Relaxed point defects in Ag3Cu3P2S8 (P1)

Each is one defect in a periodic cell, named by the atoms that it adds and removes. Nearby atoms may have rearranged, and its site needn't be the most stable one. Unless it was free, the lattice is the bulk crystal's, which may come from another functional.

One interstitial C atom (Ag12CCu12P8S32, charge +2), loosely relaxed in HSE06:
65
Lattice="6.2548 -6.305 7.7088 -6.1573 6.4214 7.7005 -6.2678 -6.3091 7.7062" pbc="T T T"
S -0.876 -1.132 2.198
P -0.111 -0.152 3.84
S -0.891 -0.953 5.536
Ag 0.031 -3.332 5.677
Cu -3.19 -0.84 5.787
S -3.768 -3.126 5.95
S -3.696 3.224 5.992
S 2.479 -3.136 6.054
P -3.176 -4.081 7.646
Ag -0.072 -6.289 7.697
S -3.789 -6.054 7.688
S 2.45 -6.087 7.707
P 3.081 -4.112 7.748
S -3.7 0.332 7.703
P -3.079 2.291 7.693
Ag -6.277 -6.288 7.77
S -1.148 -3.993 7.785
Ag -0.051 0.032 7.751
S -4.003 -3.087 9.252
S -3.848 3.274 9.342
S 2.297 -3.186 9.4
Cu -3.191 -7.268 9.592
Cu 3.073 -7.266 9.624
Cu -6.272 -3.254 9.634
Cu 0.032 -3.256 9.603
Cu -3.118 -0.943 9.552
Cu -6.118 3.153 9.654
S -7.06 -1.088 9.817
S -0.886 -7.446 9.897
S -0.846 -1.139 9.901
Ag -3.108 -4.728 10.914
S -0.675 -4.499 11.417
S -4.273 -0.221 11.422
S -6.917 1.843 11.376
S 1.931 -6.686 11.546
P -0.118 -6.462 11.534
S -6.885 -4.484 11.466
Ag 3.102 -4.422 11.533
P -6.348 -0.1 11.468
P -0.076 -0.14 11.519
Ag -3.178 2.092 11.523
S -4.325 -6.771 11.598
S -3.541 -2.835 12.832
S -7.064 -0.954 13.178
S -0.901 -7.222 13.258
S -0.859 -0.917 13.267
Cu -3.074 -0.375 13.324
Ag 0.016 -9.586 13.442
Ag -5.943 -3.297 13.524
Ag 0.08 -3.308 13.485
Cu -9.362 -0.824 13.519
Cu -3.187 -7.169 13.574
C -3.82 -3.444 14.223
Ag 0.045 -6.135 15.401
S -1.161 -10.33 15.527
S -3.787 -6.092 15.541
S -7.283 -3.905 15.527
S -1.195 -3.891 15.604
P -3.18 -4.164 15.715
S -3.969 -3.074 17.219
Cu -3.112 -7.355 17.393
Cu -6.252 -3.177 17.452
S -6.925 -4.506 19.17
S -4.3 -6.699 19.275
Ag -3.18 -4.434 19.299

One interstitial C atom (Ag12CCu12P8S32, charge +1, atomic moments summing to 0.7 μB), loosely relaxed in HSE06:
65
Lattice="6.2548 -6.305 7.7088 -6.1573 6.4214 7.7005 -6.2678 -6.3091 7.7062" pbc="T T T"
S -0.9 -1.155 2.217
P -0.127 -0.167 3.851
S -0.899 -0.949 5.56
Ag 0.057 -3.314 5.702
Cu -3.201 -0.842 5.799
S -3.761 -3.137 5.947
S 2.504 -3.146 6.04
S -3.791 3.211 6.004
S -3.764 -6.056 7.684
S 2.466 -6.077 7.712
P -3.168 -4.077 7.653
P 3.089 -4.102 7.749
S -3.749 0.315 7.712
P -3.149 2.285 7.712
S -1.139 -3.991 7.798
Ag -0.063 0.094 7.788
Ag -6.239 -6.225 7.905
S -3.989 -3.085 9.259
S -3.929 3.266 9.35
S 2.308 -3.173 9.402
Cu -3.207 -7.293 9.597
Cu 3.059 -7.281 9.611
Cu 0.043 -3.213 9.599
Cu -3.123 -0.922 9.566
Cu -6.248 -3.264 9.656
Cu -6.194 3.124 9.666
S -0.893 -7.449 9.878
S -7.07 -1.107 9.869
S -0.848 -1.115 9.942
Ag -3.125 -4.739 10.925
S -0.656 -4.519 11.384
S -6.921 1.829 11.427
S 1.932 -6.703 11.541
P -0.116 -6.478 11.516
S -6.903 -4.507 11.459
S -4.274 -0.258 11.462
P -6.339 -0.109 11.511
P -0.045 -0.082 11.532
Ag -3.162 2.04 11.484
S -4.343 -6.786 11.599
Ag 3.079 -4.417 11.569
S -3.071 -2.897 12.895
S -0.915 -7.232 13.233
S -7.056 -0.983 13.212
S -0.78 -0.77 13.317
Ag 0.02 -9.599 13.422
Cu -3.051 -0.435 13.356
Ag -5.956 -3.324 13.459
Ag -0.043 -3.226 13.457
Cu -9.361 -0.866 13.511
Cu -3.203 -7.162 13.578
C -3.894 -3.448 14.124
Ag 0.005 -6.221 15.423
Ag -6.22 0.126 15.389
S -1.152 -10.287 15.53
S -3.802 -6.087 15.527
S -7.383 -3.898 15.495
P -3.192 -4.138 15.611
S -1.175 -3.962 15.597
S -3.964 -3.072 17.16
Cu -6.243 -3.168 17.336
Cu -3.113 -7.318 17.373
S -6.898 -4.452 19.11
Ag -3.181 -4.39 19.235
S -4.274 -6.669 19.268

One interstitial C atom (Ag12CCu12P8S32), relaxed in HSE06:
65
Lattice="6.2548 -6.305 7.7088 -6.1573 6.4214 7.7005 -6.2678 -6.3091 7.7062" pbc="T T T"
S -0.873 -1.206 2.152
P -0.11 -0.2 3.767
S -0.884 -0.894 5.514
Ag 0.073 -3.263 5.689
Cu -3.187 -0.858 5.829
S -3.727 -3.146 5.906
S 2.539 -3.112 5.982
S -3.705 3.216 6.011
P -3.15 -4.041 7.641
Ag 6.211 -6.292 7.738
S -3.796 -6.007 7.706
P 3.119 -4.037 7.705
Ag -6.208 0.065 7.749
P -3.082 2.273 7.721
Ag 0.015 -6.254 7.772
S 2.501 -6 7.758
S -1.122 -3.962 7.772
S -3.695 0.308 7.754
S -3.942 -3.031 9.24
S 2.338 -3.027 9.324
S -3.83 3.258 9.356
Cu -3.138 -7.262 9.549
Cu -6.181 -3.18 9.54
Cu 3.094 -7.24 9.646
Cu 0.07 -3.172 9.583
Cu -6.085 3.132 9.599
Cu -3.111 -0.85 9.721
S -0.841 -7.456 9.882
S -7.045 -1.083 9.92
S -0.814 -1.063 9.882
Ag -3.091 -4.731 10.895
S -6.979 -4.589 11.195
S -0.662 -4.493 11.344
Ag 3.005 -4.321 11.432
S -6.8 1.867 11.371
S -4.338 -6.867 11.518
P -0.091 -6.44 11.512
P -6.256 -0.081 11.541
P -0.044 -0.078 11.519
Ag -3.141 1.904 11.486
S 1.958 -6.637 11.573
S -4.227 -0.374 11.681
S -4.276 -3.83 12.98
S -0.89 -7.195 13.223
Ag -6.701 -3.185 13.172
S -0.821 -0.874 13.222
S -7.111 -0.764 13.272
Ag 0.048 -9.56 13.375
Ag 0.068 -3.254 13.375
Cu -3.189 -7.091 13.542
Cu -9.42 -0.774 13.518
Cu -3.062 -1.103 13.844
C -3.501 -2.96 14.124
Ag -6.192 -6.221 15.444
S -1.116 -10.278 15.471
S -3.696 -5.926 15.465
S -7.316 -3.926 15.476
S -1.032 -3.928 15.528
P -3.062 -3.961 15.554
S -3.859 -3.029 17.19
Cu -3.071 -7.138 17.328
Cu -6.142 -3.173 17.302
S -6.87 -4.441 19.084
Ag -3.072 -4.418 19.193
S -4.263 -6.664 19.255

One interstitial C atom (Ag12CCu12P8S32, charge -1, atomic moments summing to 0.6 μB), loosely relaxed in HSE06:
65
Lattice="6.2548 -6.305 7.7088 -6.1573 6.4214 7.7005 -6.2678 -6.3091 7.7062" pbc="T T T"
S -0.942 -1.075 2.196
P -0.126 -0.145 3.845
S -0.922 -0.987 5.513
Ag 0.111 -3.359 5.58
Cu -3.215 -0.849 5.814
S -3.761 -3.141 5.969
S -3.561 3.262 5.98
S 2.539 -3.1 6.073
Ag -0.005 -6.278 7.705
S 2.522 -6.093 7.678
S -3.709 -6.035 7.681
P -3.134 -4.056 7.679
P 3.118 -4.111 7.738
S -1.099 -3.946 7.736
S -3.802 0.355 7.69
P -3.079 2.298 7.72
Ag -0.111 -0.06 7.792
Ag -6.194 -6.216 7.881
S -3.931 -3.103 9.306
S -3.94 3.3 9.31
S 2.351 -3.196 9.405
Cu -6.262 3.262 9.403
Cu 0.083 -3.197 9.547
Cu -3.109 -0.913 9.501
Cu 2.98 -7.353 9.574
Cu -3.188 -7.212 9.608
Cu -6.218 -3.275 9.708
S -0.892 -7.423 9.846
S -7.015 -1.097 9.833
S -0.847 -1.128 10.006
Ag -3.198 -4.639 11.233
S -0.639 -4.508 11.315
S -6.857 1.864 11.258
S -4.203 -0.205 11.429
P -6.247 -0.064 11.442
S 1.938 -6.69 11.54
P -0.107 -6.442 11.48
Ag 3.148 -4.437 11.537
Ag -3.188 2.129 11.5
S -4.353 -6.844 11.572
S -6.823 -4.468 11.567
P -0.012 -0.061 11.57
S -3.052 -2.88 13.092
S -0.943 -7.203 13.185
Ag 0.291 -3.172 13.201
S -6.966 -0.917 13.159
S -0.669 -0.745 13.338
Ag 0.008 -9.558 13.431
Cu -3.012 -0.58 13.371
Ag -5.623 -3.144 13.481
Cu -9.253 -0.769 13.488
Cu -3.219 -6.882 13.553
C -2.628 -3.514 14.635
S -1.033 -3.769 15.216
Ag -0.123 -6.109 15.398
P -4.091 -4.027 15.446
S -7.326 -3.951 15.499
S -1.12 -10.269 15.556
S -3.866 -6.139 15.587
S -3.974 -3.129 17.337
Cu -3.068 -7.299 17.379
Cu -6.268 -3.141 17.407
S -6.907 -4.443 19.136
S -4.23 -6.684 19.259
Ag -3.096 -4.442 19.292

One interstitial C atom (Ag12CCu12P8S32, charge -2), relaxed in HSE06:
65
Lattice="6.2548 -6.305 7.7088 -6.1573 6.4214 7.7005 -6.2678 -6.3091 7.7062" pbc="T T T"
S -0.971 -1.086 2.197
P -0.138 -0.159 3.838
Ag 0.08 -3.355 5.548
S -0.914 -0.96 5.54
Cu -3.208 -0.849 5.831
S -3.751 -3.145 5.961
S 2.536 -3.044 6.037
S -3.538 3.226 5.97
S -3.746 -6.024 7.671
P -3.14 -4.052 7.682
S -1.103 -3.976 7.721
P 3.095 -4.014 7.74
S -3.792 0.342 7.715
P -3.057 2.279 7.718
S 2.384 -5.943 7.786
Ag -0.014 -0.003 7.84
Ag -6.254 -6.22 7.871
S -3.921 -3.13 9.326
Cu -6.207 3.335 9.25
S -3.905 3.293 9.305
S 2.349 -3.033 9.381
Cu 0.075 -3.11 9.486
Cu 2.98 -7.369 9.581
Cu -3.148 -7.214 9.571
Cu -3.183 -0.888 9.599
Cu -6.228 -3.251 9.7
S -0.852 -7.485 9.801
S -7.06 -1.074 9.77
S -0.894 -1.095 10.009
S -0.597 -4.543 11.207
S -6.854 1.897 11.192
Ag -3.18 -4.803 11.253
P -0.078 -6.465 11.422
Ag 3.154 -4.382 11.445
P -6.271 -0.039 11.371
S -4.393 -6.959 11.527
S -4.274 -0.269 11.526
Ag -3.271 2.039 11.481
S 1.968 -6.659 11.558
S -6.801 -4.477 11.558
P -0.048 -0.107 11.621
S -3.037 -2.976 12.903
S -0.953 -7.231 13.102
S -7.068 -0.914 13.062
Ag 0.333 -3.389 13.184
Ag 0.037 -9.544 13.443
Ag -5.569 -2.983 13.441
S -0.558 -0.932 13.38
Cu -3.251 -6.922 13.535
Cu -9.337 -0.764 13.461
Cu -2.587 -1.115 14.573
C -2.573 -3.105 14.657
S -1.027 -3.823 15.202
Ag -0.127 -6.159 15.303
Ag -6.272 0.044 15.288
P -4.04 -3.761 15.386
S -1.138 -10.252 15.548
S -3.823 -5.904 15.47
S -7.309 -3.94 15.494
Cu -3.103 -7.108 17.277
S -4.024 -3.116 17.377
Cu -6.308 -3.26 17.479
S -4.261 -6.689 19.224
S -6.983 -4.502 19.243
Ag -3.08 -4.463 19.27

One interstitial C atom (Ag12CCu12P8S32, charge +4), relaxed in HSE06:
65
Lattice="6.2548 -6.305 7.7088 -6.1573 6.4214 7.7005 -6.2678 -6.3091 7.7062" pbc="T T T"
S -0.867 -1.217 2.174
P -0.115 -0.186 3.784
Ag 0.128 -3.273 5.521
S -0.838 -0.971 5.542
Cu -3.098 -0.899 5.874
S 2.528 -3.171 6.013
S -3.759 3.212 5.976
S -3.396 -3.265 6.107
S -3.909 -6.151 7.719
P 3.152 -4.056 7.742
Ag -6.177 -0.043 7.7
S -3.714 0.325 7.678
P -3.124 2.3 7.702
S 2.507 -6.017 7.835
P -3.385 -4.205 7.872
S -1.107 -4.35 8.321
Cu 0.228 -2.614 9.08
S -4.014 -3.117 9.443
S 2.381 -3.067 9.376
S -3.905 3.18 9.391
Cu -3.354 -7.375 9.556
Cu -3.22 -0.8 9.605
Cu -6.183 3.07 9.597
Cu 3.111 -7.326 9.653
C -0.977 -5.281 9.739
Cu -6.311 -3.246 9.709
S -0.996 -6.992 9.773
S -7.121 -1.11 9.785
S -0.932 -0.87 9.762
S -0.599 -4.573 11.241
S -7.027 -4.577 11.399
P -6.388 -0.133 11.421
S -6.943 1.827 11.384
S -4.314 -6.661 11.533
Ag 2.971 -4.395 11.515
S -4.34 -0.391 11.522
P -0.102 -0.028 11.459
Ag -3.146 1.877 11.529
S 1.96 -6.809 11.627
Ag -3.415 -4.288 11.644
P -0.03 -6.614 11.746
S -7.219 -0.997 13.075
S -1.015 -0.806 13.1
S -0.957 -7.413 13.267
Ag -6.065 -3.339 13.303
Ag 0.382 -9.823 13.474
Cu -3.27 -7.204 13.524
Cu -9.472 -0.781 13.456
Cu -3.281 -0.624 13.531
S -3.656 -2.985 13.732
Ag 0.128 -2.749 13.932
Ag -5.86 0.362 14.531
Ag -6.304 -5.964 15.3
S -3.799 -5.97 15.377
P -3.109 -4.03 15.401
S -7.382 -3.648 15.432
Ag -0.122 0.065 15.383
S -1.088 -10.269 15.508
S -1.077 -4.102 15.52
S -3.91 -3.063 17.038
Cu -3.146 -7.141 17.246
Cu -6.039 -3.731 17.177
Ag -3.173 -4.553 18.976
S -6.862 -4.353 19.148
S -4.357 -6.731 19.207

One interstitial C atom (Ag12CCu12P8S32, charge +3, atomic moments summing to 0.7 μB), loosely relaxed in HSE06:
65
Lattice="6.2548 -6.305 7.7088 -6.1573 6.4214 7.7005 -6.2678 -6.3091 7.7062" pbc="T T T"
S -0.865 -1.242 2.2
P -0.114 -0.215 3.808
Ag 0.168 -3.292 5.53
S -0.835 -0.987 5.564
Cu -3.097 -0.86 5.885
S -3.46 -3.207 6.046
S 2.576 -3.198 5.997
S -3.768 3.171 5.951
S -3.904 -6.093 7.696
P 3.158 -4.077 7.737
Ag -6.164 -0.024 7.697
S -3.702 0.336 7.718
P -3.15 2.322 7.723
S 2.515 -6.035 7.83
P -3.296 -4.148 7.806
S -1.167 -4.428 8.262
Cu 0.149 -2.773 9.158
S 2.353 -3.069 9.349
S -3.91 3.329 9.324
S -3.997 -3.094 9.397
Cu -3.198 -0.851 9.62
Cu -6.152 3.055 9.62
Cu 3.113 -7.323 9.674
Cu -3.097 -6.66 9.73
C -1.368 -5.425 9.703
Cu -6.277 -3.246 9.661
S -0.773 -7.106 9.76
S -7.123 -1.113 9.779
S -0.906 -0.918 9.775
S -0.813 -4.656 11.208
S -6.971 -4.593 11.382
Ag 3.034 -4.348 11.45
P -6.389 -0.145 11.423
S -6.949 1.813 11.397
Ag -3.187 1.931 11.35
S -4.333 -0.358 11.527
P -0.105 -0.049 11.468
S -4.319 -6.776 11.628
S 2.027 -6.718 11.634
Ag -3.528 -4.329 11.613
P 0.019 -6.55 11.672
S -7.218 -1.026 13.065
S -1.012 -0.815 13.118
S -0.87 -7.38 13.233
Ag -6.073 -3.36 13.319
Ag 0.292 -9.739 13.458
Cu -9.489 -0.875 13.499
Cu -3.296 -0.681 13.538
Cu -3.178 -7.23 13.614
S -3.661 -3.014 13.732
Ag 0.106 -2.826 13.854
Ag -5.867 0.327 14.551
Ag -6.307 -5.959 15.323
S -3.802 -5.974 15.411
P -3.113 -4.035 15.415
S -7.399 -3.659 15.433
Ag -0.081 0.019 15.411
S -1.083 -10.323 15.514
S -1.084 -4.086 15.541
S -3.921 -3.056 17.044
Cu -6.052 -3.738 17.186
Cu -3.156 -7.157 17.287
Ag -3.189 -4.502 19.009
S -6.892 -4.387 19.141
S -4.347 -6.703 19.238
